Relaxed surfaces of MgZnSe2 (I-42d)

Miller indices refer to the conventional cell with roughly a = 5.8 Å, c = 11.7 Å. A slab's termination, or an adsorbate's site, needn't be the most stable one. Unless it was free, the lattice is the bulk crystal's, which may come from another functional.

A (103) slab (16 Mg, 32 Se and 16 Zn atoms), relaxed in r2SCAN with the first 22 atoms held:
64
Lattice="10.8703 0 0 3.1212 11.2236 0 0 0 27.1664" pbc="T T F"
Se 3.907 3.448 11.526
Se 5.468 9.06 11.526
Zn 5.381 1.526 11.977
Zn 6.942 7.138 11.977
Se 7.685 2.303 12.379
Se 9.245 7.915 12.379
Zn 9.256 0.449 12.78
Zn 10.817 6.061 12.78
Se 0.64 1.333 13.232
Se 2.201 6.945 13.232
Mg 3.821 4.983 13.583
Mg 5.381 10.595 13.583
Se 4.612 0.323 13.985
Se 6.173 5.935 13.985
Mg 7.695 3.906 14.386
Mg 9.256 9.518 14.386
Se 10.096 4.75 14.737
Se 11.657 10.362 14.737
Zn 11.57 2.828 15.189
Zn 13.131 8.44 15.189
Se 3.003 3.605 15.59
Se 4.563 9.217 15.59
Se 6.37 9.487 7.298
Se 4.627 3.122 7.433
Mg 3.627 0.832 7.86
Se 8.819 2.413 8.244
Se 10.156 7.869 8.207
Mg 7.669 7.563 8.347
Mg 6.449 1.881 8.562
Se 3.084 6.648 8.957
Se 1.417 1.032 9.179
Zn 11.628 6.3 9.191
Zn 9.915 0.642 9.286
Zn 4.399 4.641 9.38
Zn 5.625 10.081 9.438
Se 6.77 5.714 9.921
Se 5.312 0.091 9.98
Mg 10.034 9.307 10.298
Mg 8.513 3.842 10.369
Se 10.89 4.643 10.801
Se 12.417 10.163 10.819
Mg 3.114 8.053 11.078
Mg 1.547 2.604 11.197
Zn 6.005 7.279 15.928
Zn 4.456 1.689 16.038
Se 8.37 8.2 16.401
Se 6.736 2.698 16.474
Mg 8.396 0.731 16.833
Mg 10.084 6.336 16.841
Se 10.728 1.673 17.15
Se 12.466 7.271 17.284
Mg 3.037 5.076 17.781
Zn 7.086 4.629 17.895
Zn 8.904 9.968 17.93
Se 3.877 0.217 17.961
Mg 5.4 9.274 18.009
Se 5.363 6.307 18.075
Zn 10.763 3.604 18.638
Zn 12.764 9.268 18.692
Se 9.111 5.228 18.94
Mg 1.651 1.116 18.969
Se 10.857 10.689 18.961
Se 2.026 3.588 19.648
Se 3.855 10.007 19.813
